Relaxed structures from a DFT study of the etch step *HfF4 + *O + HF(g) + HF(g) → *HfF4-F + *O-H + HF(g) (HF splitting its H-F bond over HfF4 and O, with a second HF as the proton's relay) on amorphous HfO2 with 6.7 F per nm²

They can include metastable forms and reference structures, such as a clean host or a free molecule. Learned potentials proposed many of the starting structures, and made any amorphous part.

A slab (F10H8Hf28O55), relaxed in r2SCAN+rVV10 with the first 49 atoms held:
101
Lattice="11.0452 0 0 -0.3012 10.8186 0 0 0 27.5" pbc="T T F"
H 3.936 6.808 6
O 4.147 7.473 6.655
H 0.503 1.544 7.021
H 2.618 3.776 7.005
O 1.034 0.885 7.479
O 1.971 3.436 7.627
H 6.892 8.544 7.691
O 1.544 9.102 7.869
O 9.528 8.735 8.066
Hf 3.057 7.979 8.209
H 4.377 10.627 8.22
O 2.018 6.307 8.3
O 4.565 9.685 8.312
O 6.901 8.257 8.61
Hf -0.088 9.996 8.559
O 10.165 4.413 8.75
Hf 2.333 1.742 8.914
O 4.261 1.958 8.916
Hf 1.026 4.792 8.981
H 6.879 6.044 8.958
O 9.872 0.572 9.287
O 6.962 5.309 9.578
O 7.571 2.533 9.751
Hf 8.725 8.243 9.782
O 1.72 0.124 9.932
Hf 5.617 9.168 10.042
O 1.548 3.061 10.13
Hf 8.717 4.309 10.109
O 3.958 7.954 10.117
Hf 5.618 2.347 10.356
O 9.403 6.454 10.389
O 10.53 9.066 10.431
O 5.564 0.263 10.567
Hf 8.797 1.012 10.78
O 7.66 9.826 10.836
O 0.983 5.385 10.872
O 5.046 4.194 10.951
O 6.887 7.56 10.973
O 9.74 2.813 11.215
Hf 6.206 5.764 11.69
O 1.466 8.172 11.661
Hf 0.733 10.249 11.7
Hf -0.152 6.857 11.828
Hf 0.517 3.438 11.92
O 7.726 4.499 11.956
O 4.279 2.079 12.061
O 6.846 1.814 12.203
Hf 3.387 7.977 12.179
O 5.192 9.052 12.168
O 9.957 0.182 12.256
O 0.985 1.502 12.349
O 4.185 6.147 12.366
O 10.293 5.047 12.607
O 2.779 10.191 12.571
Hf 5.16 0.312 12.664
Hf 7.386 8.722 12.742
Hf 4.02 3.966 12.801
O 9.408 8.115 12.808
O 2.033 4.13 13.183
O 6.84 6.851 13.404
Hf 7.357 3.151 13.635
O 6.683 10.437 13.554
O 5.767 4.378 13.657
O 0.423 9.901 13.719
O 0.408 6.862 13.927
Hf 10.741 1.069 13.981
O -0.057 3.149 14.237
O 2.985 8.116 14.243
O 8.794 1.756 14.311
O 4.391 0.196 14.55
O 3.766 2.806 14.536
Hf 10.302 5.123 14.586
O 8.31 4.724 14.748
Hf 10.145 8.608 14.753
Hf 2.217 10.132 14.752
O 7.92 8.659 14.916
O 1.528 1.207 15.021
O 6.411 1.813 15.119
Hf 1.895 3.321 15.117
Hf 7.876 0.208 15.24
Hf 7.534 6.597 15.232
O 9.573 10.513 15.328
O 3.323 5.276 15.374
Hf 1.899 6.88 15.4
O 9.503 6.804 15.615
O 0.851 5.036 15.834
F 5.523 7.338 15.821
O 0.944 8.629 15.861
Hf 4.555 1.668 15.954
H 5.61 8.887 16.022
F 5.84 9.778 16.298
F 3.293 0.026 16.63
F 5.178 3.669 16.663
Hf 4.612 5.601 16.789
F 2.833 2.702 16.873
F 6.747 5.662 16.904
F 3.186 7.177 17.039
F 7.782 0.658 17.258
H 6.656 0.988 17.629
F 5.625 1.233 17.773
F 4.117 5.295 18.582

A slab (F10H8Hf28O55), relaxed in r2SCAN+rVV10 with the first 49 atoms held:
101
Lattice="11.0452 0 0 -0.3012 10.8186 0 0 0 27.5" pbc="T T F"
H 3.936 6.808 6
O 4.147 7.473 6.655
H 0.503 1.544 7.021
H 2.618 3.776 7.005
O 1.034 0.885 7.479
O 1.971 3.436 7.627
H 6.892 8.544 7.691
O 1.544 9.102 7.869
O 9.528 8.735 8.066
Hf 3.057 7.979 8.209
H 4.377 10.627 8.22
O 2.018 6.307 8.3
O 4.565 9.685 8.312
O 6.901 8.257 8.61
Hf -0.088 9.996 8.559
O 10.165 4.413 8.75
Hf 2.333 1.742 8.914
O 4.261 1.958 8.916
Hf 1.026 4.792 8.981
H 6.879 6.044 8.958
O 9.872 0.572 9.287
O 6.962 5.309 9.578
O 7.571 2.533 9.751
Hf 8.725 8.243 9.782
O 1.72 0.124 9.932
Hf 5.617 9.168 10.042
O 1.548 3.061 10.13
Hf 8.717 4.309 10.109
O 3.958 7.954 10.117
Hf 5.618 2.347 10.356
O 9.403 6.454 10.389
O 10.53 9.066 10.431
O 5.564 0.263 10.567
Hf 8.797 1.012 10.78
O 7.66 9.826 10.836
O 0.983 5.385 10.872
O 5.046 4.194 10.951
O 6.887 7.56 10.973
O 9.74 2.813 11.215
Hf 6.206 5.764 11.69
O 1.466 8.172 11.661
Hf 0.733 10.249 11.7
Hf -0.152 6.857 11.828
Hf 0.517 3.438 11.92
O 7.726 4.499 11.956
O 4.279 2.079 12.061
O 6.846 1.814 12.203
Hf 3.387 7.977 12.179
O 5.192 9.052 12.168
O 9.967 0.194 12.257
O 0.998 1.506 12.365
O 4.184 6.147 12.364
O 10.294 5.042 12.613
O 2.774 10.18 12.575
Hf 5.181 0.318 12.655
Hf 7.383 8.719 12.749
Hf 4.014 3.968 12.789
O 9.408 8.126 12.808
O 2.027 4.137 13.192
O 6.874 6.841 13.388
Hf 7.369 3.165 13.629
O 5.765 4.371 13.639
O 6.68 10.446 13.555
O 0.424 9.9 13.717
O 0.397 6.863 13.931
Hf 10.758 1.068 13.997
O 2.969 8.102 14.235
O 8.799 1.747 14.31
O -0.046 3.144 14.264
O 4.369 0.259 14.52
O 3.768 2.837 14.534
Hf 10.28 5.13 14.596
Hf 2.225 10.121 14.714
O 8.289 4.729 14.766
Hf 10.137 8.603 14.758
O 7.902 8.678 14.924
O 1.566 1.179 15.06
O 6.426 1.838 15.115
Hf 1.901 3.353 15.137
Hf 7.878 0.203 15.239
Hf 7.496 6.616 15.25
O 9.575 10.513 15.332
O 3.261 5.229 15.439
Hf 1.886 6.88 15.414
O 9.488 6.815 15.616
F 5.457 7.135 15.658
Hf 4.59 1.718 15.928
O 0.815 5.044 15.853
O 0.94 8.634 15.861
F 5.67 9.806 16.354
H 4.727 9.931 16.507
F 5.21 3.69 16.655
F 3.261 10.629 16.654
Hf 4.619 5.613 16.795
F 2.864 2.653 16.881
F 6.774 5.715 16.978
F 3.189 7.198 17.029
F 7.775 0.633 17.256
H 6.657 1.002 17.63
F 5.638 1.285 17.778
F 4.204 5.384 18.626

A slab (F10H8Hf28O55), relaxed in r2SCAN+rVV10 with the first 49 atoms held:
101
Lattice="11.0452 0 0 -0.3012 10.8186 0 0 0 27.5" pbc="T T F"
H 3.936 6.808 6
O 4.147 7.473 6.655
H 0.503 1.544 7.021
H 2.618 3.776 7.005
O 1.034 0.885 7.479
O 1.971 3.436 7.627
H 6.892 8.544 7.691
O 1.544 9.102 7.869
O 9.528 8.735 8.066
Hf 3.057 7.979 8.209
H 4.377 10.627 8.22
O 2.018 6.307 8.3
O 4.565 9.685 8.312
O 6.901 8.257 8.61
Hf -0.088 9.996 8.559
O 10.165 4.413 8.75
Hf 2.333 1.742 8.914
O 4.261 1.958 8.916
Hf 1.026 4.792 8.981
H 6.879 6.044 8.958
O 9.872 0.572 9.287
O 6.962 5.309 9.578
O 7.571 2.533 9.751
Hf 8.725 8.243 9.782
O 1.72 0.124 9.932
Hf 5.617 9.168 10.042
O 1.548 3.061 10.13
Hf 8.717 4.309 10.109
O 3.958 7.954 10.117
Hf 5.618 2.347 10.356
O 9.403 6.454 10.389
O 10.53 9.066 10.431
O 5.564 0.263 10.567
Hf 8.797 1.012 10.78
O 7.66 9.826 10.836
O 0.983 5.385 10.872
O 5.046 4.194 10.951
O 6.887 7.56 10.973
O 9.74 2.813 11.215
Hf 6.206 5.764 11.69
O 1.466 8.172 11.661
Hf 0.733 10.249 11.7
Hf -0.152 6.857 11.828
Hf 0.517 3.438 11.92
O 7.726 4.499 11.956
O 4.279 2.079 12.061
O 6.846 1.814 12.203
Hf 3.387 7.977 12.179
O 5.192 9.052 12.168
O 9.954 0.185 12.264
O 0.985 1.498 12.351
O 4.183 6.149 12.361
O 10.295 5.042 12.612
O 2.786 10.202 12.59
Hf 5.143 0.315 12.664
Hf 7.388 8.709 12.735
Hf 4.035 3.963 12.808
O 9.41 8.12 12.805
O 2.05 4.109 13.185
O 6.866 6.841 13.386
O 6.683 10.453 13.514
Hf 7.394 3.176 13.611
O 5.78 4.391 13.642
O 0.42 9.896 13.718
O 0.399 6.858 13.93
Hf 10.748 1.073 13.995
O -0.033 3.15 14.249
O 2.962 8.098 14.227
O 8.816 1.786 14.315
O 4.426 0.168 14.607
O 3.802 2.775 14.551
Hf 10.294 5.13 14.597
Hf 2.219 10.106 14.735
O 8.303 4.745 14.762
Hf 10.133 8.613 14.759
O 7.891 8.684 14.898
O 1.548 1.183 15.032
O 6.448 1.904 15.064
Hf 1.922 3.32 15.13
Hf 7.841 0.189 15.173
Hf 7.502 6.619 15.245
O 3.298 5.225 15.392
Hf 1.895 6.862 15.404
O 9.558 10.518 15.353
O 9.492 6.827 15.618
F 5.479 7.177 15.709
O 0.84 5.032 15.846
Hf 4.677 1.685 15.942
O 0.945 8.626 15.86
F 5.242 3.675 16.652
F 2.964 10.696 16.687
F 6.37 10.748 16.735
Hf 4.634 5.599 16.775
F 2.861 2.661 16.866
F 6.786 5.688 16.958
F 3.169 7.151 17.037
F 4.968 1.509 18.126
H 2.847 10.606 18.122
H 4.348 0.919 18.644
F 4.22 5.352 18.605
F 3.39 0.009 19.045

A slab (F10H8Hf28O55), relaxed in r2SCAN+rVV10 with the first 49 atoms held:
101
Lattice="11.0452 0 0 -0.3012 10.8186 0 0 0 27.5" pbc="T T F"
H 3.936 6.808 6
O 4.147 7.473 6.655
H 0.503 1.544 7.021
H 2.618 3.776 7.005
O 1.034 0.885 7.479
O 1.971 3.436 7.627
H 6.892 8.544 7.691
O 1.544 9.102 7.869
O 9.528 8.735 8.066
Hf 3.057 7.979 8.209
H 4.377 10.627 8.22
O 2.018 6.307 8.3
O 4.565 9.685 8.312
O 6.901 8.257 8.61
Hf -0.088 9.996 8.559
O 10.165 4.413 8.75
Hf 2.333 1.742 8.914
O 4.261 1.958 8.916
Hf 1.026 4.792 8.981
H 6.879 6.044 8.958
O 9.872 0.572 9.287
O 6.962 5.309 9.578
O 7.571 2.533 9.751
Hf 8.725 8.243 9.782
O 1.72 0.124 9.932
Hf 5.617 9.168 10.042
O 1.548 3.061 10.13
Hf 8.717 4.309 10.109
O 3.958 7.954 10.117
Hf 5.618 2.347 10.356
O 9.403 6.454 10.389
O 10.53 9.066 10.431
O 5.564 0.263 10.567
Hf 8.797 1.012 10.78
O 7.66 9.826 10.836
O 0.983 5.385 10.872
O 5.046 4.194 10.951
O 6.887 7.56 10.973
O 9.74 2.813 11.215
Hf 6.206 5.764 11.69
O 1.466 8.172 11.661
Hf 0.733 10.249 11.7
Hf -0.152 6.857 11.828
Hf 0.517 3.438 11.92
O 7.726 4.499 11.956
O 4.279 2.079 12.061
O 6.846 1.814 12.203
Hf 3.387 7.977 12.179
O 5.192 9.052 12.168
O 9.943 0.181 12.264
O 0.968 1.497 12.349
O 4.205 6.147 12.379
O 10.285 5.044 12.608
O 2.793 10.188 12.575
Hf 5.136 0.295 12.663
Hf 7.383 8.734 12.745
Hf 4.046 3.941 12.844
O 9.414 8.12 12.794
O 2.048 4.107 13.181
O 6.878 6.839 13.386
Hf 7.465 3.191 13.528
O 6.683 10.477 13.547
O 5.818 4.34 13.65
O 0.428 9.902 13.715
O 0.406 6.855 13.925
Hf 10.71 1.066 13.999
O -0.064 3.149 14.226
O 2.971 8.109 14.226
O 8.761 1.742 14.338
O 4.397 0.259 14.567
O 3.78 2.791 14.594
Hf 10.298 5.134 14.597
Hf 10.158 8.593 14.749
Hf 2.22 10.114 14.744
O 8.309 4.724 14.769
O 7.925 8.67 14.887
O 1.524 1.201 15.021
Hf 1.895 3.315 15.114
Hf 7.501 6.605 15.242
Hf 7.864 0.063 15.293
O 6.436 1.968 15.25
O 3.304 5.246 15.386
Hf 1.912 6.863 15.402
O 9.589 10.482 15.363
O 9.491 6.815 15.617
F 5.504 7.172 15.736
O 0.84 5.027 15.838
O 0.955 8.623 15.85
H 6.804 2.536 15.947
Hf 4.455 1.601 16.088
F 6.03 10.175 16.298
F 5.126 3.651 16.705
F 2.939 10.79 16.657
Hf 4.624 5.605 16.793
F 2.782 2.637 16.912
F 6.775 5.597 16.915
F 3.161 7.15 17.042
F 7.907 1.067 17.273
H 6.894 1.155 17.597
F 5.661 1.38 17.759
F 4.223 5.387 18.628

A slab (F9H7Hf28O55), relaxed in r2SCAN+rVV10 with the first 49 atoms held:
99
Lattice="11.0452 0 0 -0.3012 10.8186 0 0 0 27.5" pbc="T T F"
H 3.936 6.808 6
O 4.147 7.473 6.655
H 0.503 1.544 7.021
H 2.618 3.776 7.005
O 1.034 0.885 7.479
O 1.971 3.436 7.627
H 6.892 8.544 7.691
O 1.544 9.102 7.869
O 9.528 8.735 8.066
Hf 3.057 7.979 8.209
H 4.377 10.627 8.22
O 2.018 6.307 8.3
O 4.565 9.685 8.312
O 6.901 8.257 8.61
Hf -0.088 9.996 8.559
O 10.165 4.413 8.75
Hf 2.333 1.742 8.914
O 4.261 1.958 8.916
Hf 1.026 4.792 8.981
H 6.879 6.044 8.958
O 9.872 0.572 9.287
O 6.962 5.309 9.578
O 7.571 2.533 9.751
Hf 8.725 8.243 9.782
O 1.72 0.124 9.932
Hf 5.617 9.168 10.042
O 1.548 3.061 10.13
Hf 8.717 4.309 10.109
O 3.958 7.954 10.117
Hf 5.618 2.347 10.356
O 9.403 6.454 10.389
O 10.53 9.066 10.431
O 5.564 0.263 10.567
Hf 8.797 1.012 10.78
O 7.66 9.826 10.836
O 0.983 5.385 10.872
O 5.046 4.194 10.951
O 6.887 7.56 10.973
O 9.74 2.813 11.215
Hf 6.206 5.764 11.69
O 1.466 8.172 11.661
Hf 0.733 10.249 11.7
Hf -0.152 6.857 11.828
Hf 0.517 3.438 11.92
O 7.726 4.499 11.956
O 4.279 2.079 12.061
O 6.846 1.814 12.203
Hf 3.387 7.977 12.179
O 5.192 9.052 12.168
O 9.94 0.186 12.269
O 0.979 1.496 12.333
O 4.212 6.152 12.38
O 10.278 5.048 12.601
O 2.806 10.201 12.58
Hf 5.102 0.29 12.679
Hf 7.372 8.729 12.74
Hf 4.039 3.942 12.842
O 9.408 8.12 12.789
O 2.045 4.137 13.16
O 6.871 6.839 13.393
Hf 7.45 3.197 13.54
O 6.637 10.449 13.57
O 5.815 4.332 13.661
O 0.441 9.901 13.705
O 0.4 6.863 13.919
Hf 10.744 1.081 13.984
O -0.056 3.161 14.203
O 2.969 8.109 14.224
O 8.785 1.766 14.357
O 4.443 0.193 14.636
O 3.766 2.802 14.566
Hf 10.294 5.143 14.587
Hf 10.165 8.592 14.737
O 8.308 4.731 14.762
Hf 2.22 10.101 14.758
O 7.921 8.686 14.88
O 1.539 1.214 14.995
Hf 1.899 3.334 15.093
Hf 7.937 0.077 15.233
Hf 7.504 6.611 15.248
O 9.629 10.499 15.329
O 6.467 1.876 15.368
O 3.307 5.264 15.373
Hf 1.91 6.86 15.404
O 9.488 6.822 15.611
O 0.835 5.041 15.826
F 5.52 7.209 15.772
O 0.948 8.622 15.842
Hf 4.391 1.606 16.141
H 6.796 2.401 16.116
F 5.107 3.658 16.681
F 2.832 10.771 16.652
Hf 4.625 5.607 16.793
F 2.717 2.69 16.904
F 6.773 5.581 16.898
F 3.159 7.16 17.034
F 7.07 10.587 17.025
F 5.272 1.303 17.804
F 4.203 5.388 18.617
